Relaxed structures: F-43m ZnTe(100) on Pnnm FeAs2(101)

2 cells of ZnTe(100) on 1 of FeAs2(101), with [001] along [010]; the film is strained by −1.9% and −2.2% in the plane and +2.4% along its normal. The learned potential PET-MAD placed the film on the substrate, for up to three pairs of terminations. DFT then relaxed up to 6 Å on each side of the interface, with the rest of the substrate held and the rest of the film rigid, and the same atoms of each slab alone.

The interface (36 As, 18 Fe, 12 Te and 12 Zn atoms), relaxed in r2SCAN+rVV10:
78
Lattice="5.9521 0 0 0 5.9724 0 0 0 51.84" pbc="T T F"
As 0.867 1.219 6.518
As 2.109 4.206 6.512
Fe 2.918 2.101 6.943
Fe 0.061 5.087 6.941
As 5.118 2.955 7.089
As 3.812 5.944 7.089
As 2.159 2.828 8.956
As 0.819 5.809 8.956
Fe 2.988 0.652 9.389
Fe 5.941 3.637 9.391
As 5.124 1.507 9.794
As 3.806 4.496 9.794
As 2.158 1.445 11.431
As 0.818 4.431 11.431
Fe 0 2.266 11.88
Fe 2.976 5.252 11.88
As 5.134 0.1 12.328
As 3.794 3.087 12.328
As 2.158 0.072 13.944
As 0.818 3.058 13.944
Fe 0 0.893 14.393
Fe 2.976 3.879 14.393
As 3.794 1.714 14.841
As 5.134 4.7 14.841
As 0.818 1.685 16.457
As 2.158 4.671 16.457
Fe 2.976 2.506 16.906
Fe 0 5.492 16.906
As 3.794 0.341 17.354
As 5.134 3.327 17.354
As 0.818 0.312 18.97
As 2.158 3.298 18.97
Fe 2.976 1.133 19.419
Fe 0 4.119 19.419
As 5.134 1.954 19.867
As 3.794 4.94 19.867
As 2.158 1.925 21.483
As 0.818 4.911 21.483
Fe 0 2.746 21.931
Fe 2.976 5.732 21.931
As 5.134 0.581 22.38
As 3.794 3.567 22.38
As 2.153 0.534 24.006
As 0.826 3.53 23.989
Fe 2.961 4.36 24.428
Fe 0.01 1.374 24.468
As 5.128 5.188 24.84
As 3.778 2.171 24.897
As 0.863 2.104 26.586
As 2.141 5.109 26.555
Fe 3.025 3.009 26.889
Fe 5.932 5.948 26.945
As 5.123 3.823 27.176
As 3.774 0.744 27.363
Zn 2.423 1.606 29.097
Te 0.283 0.405 29.572
Te 3.462 3.843 29.647
Zn 4.677 1.94 31.046
Zn 1.655 4.905 31.242
Te 3.237 0.445 32.711
Te 0.215 3.352 32.724
Zn 1.746 1.918 34.272
Zn 4.722 4.904 34.272
Te 0.258 0.425 35.829
Te 3.234 3.411 35.829
Zn 4.722 1.918 37.386
Zn 1.746 4.904 37.386
Te 3.234 0.425 38.944
Te 0.258 3.411 38.944
Zn 1.746 1.918 40.501
Zn 4.722 4.904 40.501
Te 0.247 0.413 42.057
Te 3.246 3.422 42.057
Zn 4.724 1.917 43.628
Zn 1.745 4.903 43.63
Te 3.008 0.651 45.246
Te 0.476 3.192 45.252
Zn 4.718 4.908 45.295

The strained slab of F-43m ZnTe(100) alone (12 Te and 12 Zn atoms), relaxed in r2SCAN+rVV10:
24
Lattice="5.9521 0 0 0 5.9724 0 0 0 30.24" pbc="T T F"
Zn 1.757 1.939 7.209
Te 0.05 0.221 7.26
Te 3.47 3.651 7.26
Zn 4.731 1.934 8.88
Zn 1.757 4.92 8.88
Te 3.236 0.45 10.454
Te 0.283 3.414 10.453
Zn 1.76 1.933 12.008
Zn 4.736 4.92 12.008
Te 0.272 0.44 13.565
Te 3.248 3.426 13.565
Zn 4.736 1.933 15.122
Zn 1.76 4.92 15.122
Te 3.248 0.44 16.679
Te 0.272 3.426 16.679
Zn 1.76 1.933 18.236
Zn 4.736 4.92 18.236
Te 0.261 0.428 19.793
Te 3.26 3.438 19.793
Zn 4.738 1.933 21.364
Zn 1.758 4.918 21.365
Te 3.022 0.667 22.982
Te 0.489 3.207 22.988
Zn 4.732 4.924 23.031

The interface (36 As, 18 Fe, 12 Te and 12 Zn atoms), relaxed in r2SCAN+rVV10:
78
Lattice="5.9521 0 0 0 5.9724 0 0 0 56" pbc="T T F"
As 0.867 1.219 7.621
As 2.109 4.206 7.615
Fe 2.918 2.101 8.046
Fe 0.061 5.087 8.044
As 5.118 2.955 8.192
As 3.812 5.944 8.192
As 2.159 2.828 10.059
As 0.819 5.809 10.059
Fe 2.988 0.652 10.492
Fe 5.941 3.637 10.494
As 5.124 1.507 10.897
As 3.806 4.496 10.898
As 2.158 1.445 12.534
As 0.818 4.431 12.534
Fe 0 2.266 12.983
Fe 2.976 5.252 12.983
As 5.134 0.1 13.431
As 3.794 3.087 13.431
As 2.158 0.072 15.047
As 0.818 3.058 15.047
Fe 0 0.893 15.496
Fe 2.976 3.879 15.496
As 3.794 1.714 15.944
As 5.134 4.7 15.944
As 0.818 1.685 17.56
As 2.158 4.671 17.56
Fe 2.976 2.506 18.009
Fe 0 5.492 18.009
As 3.794 0.341 18.457
As 5.134 3.327 18.457
As 0.818 0.312 20.073
As 2.158 3.298 20.073
Fe 2.976 1.133 20.522
Fe 0 4.119 20.522
As 5.134 1.954 20.97
As 3.794 4.94 20.97
As 2.158 1.925 22.586
As 0.818 4.911 22.586
Fe 0 2.746 23.035
Fe 2.976 5.732 23.035
As 5.134 0.581 23.483
As 3.794 3.567 23.483
As 2.157 0.523 25.112
As 0.831 3.556 25.069
Fe 5.946 1.361 25.515
Fe 2.989 4.359 25.563
As 3.776 2.175 26.002
As 5.156 5.189 26.023
As 0.756 2.239 27.474
As 2.199 5.061 27.745
Fe 0.071 0.018 28.046
Fe 2.97 2.902 28.038
As 3.893 0.718 28.546
As 5.091 3.84 28.605
Te 1.549 1.817 29.984
Zn 3.432 0.256 31.005
Zn 5.899 3.672 30.955
Te 1.705 4.885 32.519
Te 4.668 1.947 32.596
Zn 0.224 0.416 34.111
Zn 3.126 3.383 34.14
Te 1.674 1.902 35.679
Te 4.65 4.888 35.679
Zn 3.162 0.409 37.236
Zn 0.186 3.395 37.236
Te 4.65 1.902 38.793
Te 1.674 4.888 38.793
Zn 0.186 0.409 40.35
Zn 3.162 3.395 40.35
Te 1.674 1.902 41.907
Te 4.65 4.888 41.907
Zn 3.149 0.424 43.457
Zn 0.198 3.377 43.458
Te 4.647 1.902 45.031
Te 1.672 4.889 45.022
Zn 5.744 0.015 46.469
Zn 3.551 3.792 46.47
Te 4.643 4.892 48.412

The strained slab of F-43m ZnTe(100) alone (12 Te and 12 Zn atoms), relaxed in r2SCAN+rVV10:
24
Lattice="5.9521 0 0 0 5.9724 0 0 0 33.6" pbc="T T F"
Te 1.666 1.894 7.164
Zn 2.76 0.805 9.109
Zn 0.579 2.992 9.107
Te 4.645 1.898 10.568
Te 1.669 4.884 10.563
Zn 0.167 0.389 12.134
Zn 3.171 3.406 12.134
Te 1.67 1.896 13.684
Te 4.646 4.883 13.684
Zn 3.158 0.403 15.241
Zn 0.182 3.389 15.241
Te 4.646 1.896 16.798
Te 1.67 4.883 16.798
Zn 0.182 0.403 18.355
Zn 3.158 3.389 18.355
Te 1.67 1.896 19.913
Te 4.646 4.883 19.913
Zn 3.145 0.419 21.462
Zn 0.194 3.372 21.463
Te 4.643 1.896 23.036
Te 1.668 4.884 23.027
Zn 5.74 0.01 24.474
Zn 3.547 3.786 24.475
Te 4.639 4.886 26.417
